Relaxed crystal structures

RbAgS (Cmcm), relaxed in r2SCAN+rVV10:
{"group": "Cmcm", "cell": {"a": 6.593, "b": 8.292, "c": 6.249}, "sites": [["Rb", "4c", 0, 0.6256, 0.25], ["Ag", "4a", 0, 0, 0], ["S", "4c", 0, 0.2141, 0.25]]}

RbAgSe (Cmcm), relaxed in r2SCAN:
{"group": "Cmcm", "cell": {"a": 6.882, "b": 8.618, "c": 6.571}, "sites": [["Rb", "4c", 0, 0.632, 0.25], ["Ag", "4a", 0, 0, 0], ["Se", "4c", 0, 0.2156, 0.25]]}

Rb2Ag2SeS (Amm2), relaxed in r2SCAN+rVV10:
{"group": "Amm2", "cell": {"a": 6.368, "b": 6.685, "c": 8.404}, "sites": [["Rb", "2a", 0, 0, 0.62], ["Rb", "2b", 0.5, 0, 0.365], ["Ag", "4c", 0.2434, 0, 0.0001], ["S", "2a", 0, 0, 0.213], ["Se", "2b", 0.5, 0, 0.7791]]}

RbHSe (Pmc21), relaxed in r2SCAN+rVV10:
{"group": "Pmc2_1", "cell": {"a": 4.484, "b": 5.745, "c": 5.693}, "sites": [["Rb", "2b", 0.5, 0.2544, 0.5], ["Se", "2a", 0, 0.2621, -0.0065], ["H", "2a", 0, 0.0743, 0.1735]]}

RbHTe (Pmc21), relaxed in r2SCAN+rVV10:
{"group": "Pmc2_1", "cell": {"a": 4.742, "b": 6.113, "c": 6.061}, "sites": [["Rb", "2b", 0.5, 0.2399, 0.5], ["Te", "2a", 0, 0.2784, -0.0076], ["H", "2a", 0, 0.0794, 0.1869]]}

Rb2H2TeSe (Pm), relaxed in r2SCAN+rVV10:
{"group": "Pm", "cell": {"a": 5.949, "b": 4.636, "c": 5.884, "beta": 90.57}, "sites": [["Rb", "1b", 0.247, 0.5, 0.5], ["Rb", "1b", 0.749, 0.5, -0.0091], ["Se", "1a", 0.2775, 0, 0.9907], ["Te", "1a", 0.7352, 0, 0.4843], ["H", "1a", 0.0949, 0, 0.1614], ["H", "1a", 0.9412, 0, 0.685]]}

Rb2H2TeSe (Pmc21), relaxed in r2SCAN+rVV10:
{"group": "Pmc2_1", "cell": {"a": 9.226, "b": 5.96, "c": 5.886}, "sites": [["Rb", "4c", 0.2384, 0.2471, 0.5], ["Se", "2a", 0, 0.2624, 0.992], ["H", "2a", 0, 0.0826, 0.1664], ["Te", "2b", 0.5, 0.2786, 0.9933], ["H", "2b", 0.5, 0.0725, 0.1924]]}

Rb2H2TeSe (C2/m), relaxed in r2SCAN+rVV10:
{"group": "I2/m", "cell": {"a": 8.429, "b": 9.257, "c": 8.32, "beta": 89.75}, "sites": [["Rb", "4g", 0, 0.2467, 0], ["Rb", "4h", 0.5, 0.2407, 0], ["Se", "4i", 0.2714, 0, 0.2636], ["Te", "4i", 0.752, 0, 0.2675], ["H", "4i", 0.0951, 0, 0.2611], ["H", "4i", 0.7545, 0, 0.064]]}
